Relaxed point defects in LaO2 (P3121)

Each is one defect in a periodic cell, named by the atoms that it adds and removes. Nearby atoms may have rearranged, and its site needn't be the most stable one. Unless it was free, the lattice is the bulk crystal's, which may come from another functional.

Ba in place of one La atom (BaLa41O84, charge -1), loosely relaxed in r2SCAN:
126
Lattice="8.0524 6.9736 0 10.0656 -3.4868 0 4.0262 0 -19.9" pbc="T T T"
O 13.698 -2.975 -19.471
O 7.69 0.512 -19.469
O 11.715 0.527 -19.463
O 15.733 0.55 -19.469
O 9.687 4.001 -19.467
O 13.721 4.019 -19.465
O 17.742 4.009 -19.476
La 5.756 -0.701 -18.12
La 9.796 -0.703 -18.133
La 13.821 -0.685 -18.122
La 7.781 2.79 -18.12
La 11.8 2.797 -18.129
La 15.828 2.8 -18.126
La 19.842 2.79 -18.135
O 5.786 1.611 -17.652
O 11.818 -1.884 -17.553
O 9.833 1.599 -17.546
O 17.844 1.642 -17.545
O 13.837 1.656 -17.542
O 11.791 5.102 -17.54
O 15.867 5.107 -17.539
O 9.801 -0.711 -15.693
O 13.677 -0.604 -15.736
O 11.815 2.787 -15.676
O 15.847 2.776 -15.676
O 19.861 2.786 -15.698
O 7.94 2.875 -15.734
O 13.828 6.073 -15.717
La 11.804 -1.826 -15.076
La 13.824 1.65 -15.064
La 17.875 1.643 -15.066
La 9.81 1.651 -15.076
La 11.807 5.124 -15.061
La 15.845 5.108 -15.061
Ba 5.775 1.62 -14.976
O 3.61 0.532 -13.667
O 7.935 0.527 -13.667
O 11.796 0.604 -13.705
O 15.843 0.635 -13.669
O 9.82 4.082 -13.706
O 13.824 4.053 -13.711
O 17.859 4.066 -13.72
O 7.798 -0.639 -12.756
O 11.818 -0.569 -12.787
O 9.795 2.911 -12.786
O 13.819 2.899 -12.766
O 17.864 2.91 -12.78
O 11.811 6.344 -12.754
O 15.839 -0.471 -12.664
La 9.807 -1.64 -11.479
La 13.822 -1.63 -11.472
La 11.809 1.847 -11.474
La 15.841 1.849 -11.462
La 7.79 1.854 -11.472
La 9.807 5.331 -11.473
La 13.828 5.323 -11.475
O 5.774 0.71 -10.867
O 11.822 -2.777 -10.843
O 9.798 0.711 -10.846
O 13.805 0.716 -10.83
O 7.801 4.198 -10.829
O 11.818 4.184 -10.839
O 15.843 4.203 -10.838
O 9.81 -1.623 -9.009
O 13.839 -1.618 -9.016
O 7.796 1.865 -9.016
O 11.813 1.867 -9.004
O 15.846 1.868 -8.995
O 9.815 5.357 -9.002
O 13.833 5.354 -9.015
La 11.81 -2.791 -8.413
La 5.766 0.696 -8.422
La 9.791 0.692 -8.415
La 13.812 0.701 -8.408
La 7.782 4.186 -8.411
La 11.803 4.18 -8.411
La 15.829 4.184 -8.413
O 3.659 -0.521 -7.094
O 7.681 -0.52 -7.098
O 11.706 -0.524 -7.093
O 5.667 2.962 -7.094
O 9.691 2.962 -7.091
O 13.718 2.969 -7.092
O 17.746 2.968 -7.094
O 4.668 0.062 -6.166
O 8.69 0.058 -6.165
O 12.712 0.057 -6.16
O 6.675 3.544 -6.164
O 10.701 3.544 -6.163
O 14.73 3.545 -6.163
O 18.756 3.547 -6.164
La 6.581 -1.155 -4.853
La 8.59 2.332 -4.851
La 12.618 2.329 -4.851
La 16.645 2.326 -4.851
La 10.609 -1.159 -4.845
La 4.565 2.329 -4.848
La 10.609 5.819 -4.848
O 8.576 -2.333 -4.255
O 10.587 1.157 -4.252
O 12.606 4.643 -4.252
O 2.538 1.157 -4.244
O 6.564 1.158 -4.249
O 14.614 1.156 -4.25
O 8.577 4.644 -4.25
O 6.566 -1.161 -2.417
O 10.589 -1.155 -2.408
O 4.549 2.331 -2.407
O 8.573 2.329 -2.414
O 12.6 2.332 -2.416
O 16.625 2.324 -2.416
O 10.589 5.82 -2.408
La 8.596 -2.336 -1.796
La 6.581 1.15 -1.793
La 2.554 1.159 -1.779
La 10.609 1.159 -1.791
La 14.631 1.155 -1.796
La 8.595 4.643 -1.793
La 12.625 4.645 -1.798
O 0.625 -0.062 -0.494
O 4.674 -0.069 -0.499
O 8.691 -0.06 -0.495
O 12.71 -0.045 -0.494
O 6.677 3.427 -0.494
O 10.7 3.432 -0.495
O 14.722 3.423 -0.505

Ba in place of one La atom (BaLa41O84, charge +1), relaxed in r2SCAN:
126
Lattice="8.0524 6.9736 0 10.0656 -3.4868 0 4.0262 0 -19.9" pbc="T T T"
O 13.725 -2.962 -19.461
O 11.764 0.51 -19.458
O 15.766 0.545 -19.462
O 7.706 0.521 -19.436
O 9.709 4.01 -19.434
O 13.741 3.984 -19.432
O 17.816 4.039 -19.425
La 13.882 -0.68 -18.246
La 5.776 -0.721 -18.137
La 9.84 -0.686 -18.123
La 7.798 2.791 -18.127
La 11.803 2.803 -18.144
La 15.855 2.802 -18.146
La 19.87 2.822 -18.129
O 5.762 1.613 -17.565
O 9.854 1.6 -17.533
O 13.849 1.572 -17.453
O 17.867 1.645 -17.532
O 11.779 5.125 -17.539
O 15.917 5.107 -17.547
O 11.999 -1.794 -17.379
O 9.839 -0.733 -15.689
O 11.797 2.848 -15.689
O 15.868 2.819 -15.689
O 19.814 2.794 -15.671
O 7.942 2.858 -15.724
O 13.85 5.98 -15.729
O 13.962 -0.528 -15.129
La 17.865 1.617 -15.105
La 9.841 1.658 -15.063
La 11.771 5.148 -15.062
La 15.904 5.101 -15.07
La 11.744 -1.888 -14.982
La 13.807 1.906 -15.04
Ba 5.955 1.411 -14.926
O 14.364 -0.186 -13.72
O 15.702 0.396 -13.67
O 3.633 0.508 -13.669
O 11.732 0.611 -13.712
O 17.858 4.044 -13.699
O 9.806 4.072 -13.715
O 13.831 4.078 -13.698
O 8.088 0.507 -13.618
O 11.77 -0.555 -12.79
O 9.809 2.914 -12.778
O 17.809 2.856 -12.806
O 7.791 -0.648 -12.741
O 13.837 2.939 -12.732
O 11.777 6.322 -12.747
La 13.744 -1.681 -11.454
La 11.835 1.837 -11.467
La 9.779 5.293 -11.48
La 13.805 5.356 -11.458
La 9.792 -1.636 -11.447
La 7.875 1.813 -11.421
La 15.824 1.93 -11.403
O 5.772 0.799 -10.96
O 11.792 -2.808 -10.863
O 13.877 0.67 -10.877
O 7.708 4.144 -10.908
O 9.82 0.702 -10.817
O 11.81 4.18 -10.847
O 15.831 4.217 -10.824
O 9.813 -1.626 -9.007
O 13.814 -1.646 -9.032
O 7.817 1.847 -9.024
O 11.849 1.853 -9.024
O 15.852 1.889 -9.015
O 9.78 5.322 -9.041
O 13.824 5.396 -9.039
La 11.788 -2.82 -8.391
La 5.758 0.71 -8.409
La 9.819 0.68 -8.368
La 13.821 0.68 -8.399
La 7.769 4.167 -8.403
La 11.8 4.178 -8.407
La 15.821 4.209 -8.377
O 3.657 -0.526 -7.102
O 7.684 -0.506 -7.093
O 11.728 -0.537 -7.094
O 5.68 2.963 -7.11
O 9.706 2.962 -7.103
O 13.73 2.977 -7.108
O 17.752 2.957 -7.103
O 4.674 0.06 -6.185
O 8.699 0.05 -6.156
O 12.732 0.054 -6.167
O 6.688 3.538 -6.179
O 10.712 3.541 -6.169
O 14.732 3.543 -6.162
O 18.758 3.532 -6.165
La 6.591 -1.153 -4.842
La 10.628 -1.166 -4.838
La 4.576 2.328 -4.843
La 8.603 2.325 -4.845
La 12.642 2.334 -4.848
La 16.66 2.319 -4.848
La 10.623 5.811 -4.841
O 8.59 -2.338 -4.248
O 2.555 1.149 -4.237
O 6.571 1.157 -4.24
O 10.609 1.156 -4.25
O 14.63 1.151 -4.242
O 8.593 4.637 -4.237
O 12.62 4.647 -4.233
O 6.583 -1.16 -2.398
O 10.611 -1.159 -2.4
O 4.565 2.323 -2.4
O 8.591 2.325 -2.4
O 12.625 2.338 -2.403
O 16.643 2.316 -2.409
O 10.608 5.811 -2.392
La 8.615 -2.347 -1.813
La 2.574 1.147 -1.784
La 14.65 1.147 -1.787
La 6.592 1.153 -1.799
La 10.632 1.166 -1.818
La 8.613 4.637 -1.792
La 12.643 4.649 -1.784
O 0.642 -0.066 -0.483
O 4.693 -0.058 -0.462
O 8.742 -0.076 -0.488
O 12.734 -0.06 -0.486
O 6.687 3.428 -0.47
O 10.726 3.424 -0.471
O 14.758 3.421 -0.472

Ba in place of one La atom (BaLa41O84, atomic moments summing to 0.9 μB), loosely relaxed in r2SCAN:
126
Lattice="8.0524 6.9736 0 10.0656 -3.4868 0 4.0262 0 -19.9" pbc="T T T"
O 13.706 -2.981 -19.465
O 7.692 0.496 -19.456
O 11.713 0.519 -19.456
O 15.737 0.534 -19.455
O 9.687 3.992 -19.461
O 13.723 3.999 -19.463
O 17.75 4.001 -19.463
La 9.793 -0.71 -18.13
La 13.821 -0.694 -18.124
La 7.777 2.785 -18.124
La 11.785 2.79 -18.143
La 15.83 2.776 -18.13
La 19.859 2.79 -18.146
La 13.822 6.231 -18.139
O 5.785 1.577 -17.645
O 11.821 -1.88 -17.534
O 9.818 1.591 -17.528
O 17.86 1.645 -17.533
O 13.827 1.655 -17.53
O 11.795 5.091 -17.537
O 15.884 5.061 -17.515
O 9.802 -0.726 -15.678
O 13.71 -0.601 -15.723
O 11.797 2.772 -15.672
O 19.869 2.787 -15.691
O 7.907 2.872 -15.722
O 13.837 6.027 -15.717
O 15.849 2.707 -15.61
La 11.816 -1.825 -15.075
La 9.792 1.629 -15.071
La 13.776 1.661 -15.08
La 17.92 1.652 -15.083
La 11.802 5.104 -15.07
La 15.859 5.072 -15.054
Ba 5.775 1.525 -15.02
O 3.621 0.534 -13.657
O 7.923 0.525 -13.652
O 11.792 0.604 -13.705
O 9.819 4.072 -13.704
O 13.817 4.054 -13.702
O 17.881 4.064 -13.704
O 15.146 0.068 -13.204
O 16.524 0.071 -13.199
O 11.821 -0.561 -12.78
O 9.801 2.911 -12.774
O 13.865 2.893 -12.772
O 17.822 2.897 -12.782
O 7.808 -0.641 -12.742
O 11.786 6.343 -12.746
La 9.813 -1.622 -11.47
La 13.771 -1.649 -11.46
La 7.841 1.835 -11.457
La 11.835 1.855 -11.478
La 9.788 5.317 -11.473
La 13.815 5.363 -11.482
La 15.838 1.958 -11.391
O 5.771 0.787 -10.936
O 11.819 4.192 -10.853
O 11.809 -2.789 -10.848
O 9.814 0.72 -10.846
O 13.867 0.709 -10.824
O 7.74 4.185 -10.832
O 15.839 4.235 -10.821
O 9.809 -1.609 -9.008
O 13.82 -1.626 -9.021
O 7.806 1.857 -9.021
O 11.836 1.872 -9.017
O 15.851 1.916 -9.002
O 9.805 5.346 -9.021
O 13.828 5.403 -9.037
La 11.789 -2.799 -8.397
La 5.761 0.72 -8.418
La 9.803 0.697 -8.397
La 13.816 0.699 -8.391
La 7.782 4.18 -8.4
La 11.811 4.192 -8.408
La 15.821 4.234 -8.374
O 3.654 -0.515 -7.099
O 7.677 -0.495 -7.093
O 11.715 -0.519 -7.094
O 5.674 2.974 -7.104
O 9.698 2.969 -7.1
O 13.723 2.985 -7.099
O 17.745 2.974 -7.097
O 4.672 0.068 -6.181
O 8.696 0.063 -6.162
O 12.722 0.06 -6.163
O 6.681 3.544 -6.168
O 10.706 3.55 -6.171
O 14.732 3.549 -6.161
O 18.754 3.546 -6.161
La 6.581 -1.158 -4.845
La 10.617 -1.156 -4.837
La 4.564 2.324 -4.84
La 8.6 2.33 -4.837
La 12.619 2.333 -4.846
La 16.648 2.329 -4.84
La 10.609 5.818 -4.842
O 8.583 -2.329 -4.251
O 2.54 1.154 -4.241
O 6.566 1.157 -4.248
O 10.593 1.155 -4.249
O 14.617 1.153 -4.25
O 8.578 4.644 -4.249
O 12.605 4.648 -4.248
O 6.572 -1.16 -2.413
O 10.59 -1.16 -2.406
O 4.549 2.328 -2.406
O 8.578 2.324 -2.406
O 12.605 2.327 -2.415
O 16.628 2.323 -2.413
O 10.592 5.815 -2.405
La 8.598 -2.341 -1.791
La 2.554 1.152 -1.774
La 6.582 1.15 -1.791
La 10.614 1.155 -1.791
La 14.635 1.154 -1.792
La 8.599 4.639 -1.793
La 12.628 4.642 -1.791
O 0.629 -0.071 -0.488
O 4.679 -0.072 -0.489
O 8.694 -0.064 -0.485
O 12.712 -0.054 -0.486
O 6.676 3.425 -0.492
O 10.71 3.417 -0.484
O 14.727 3.421 -0.498
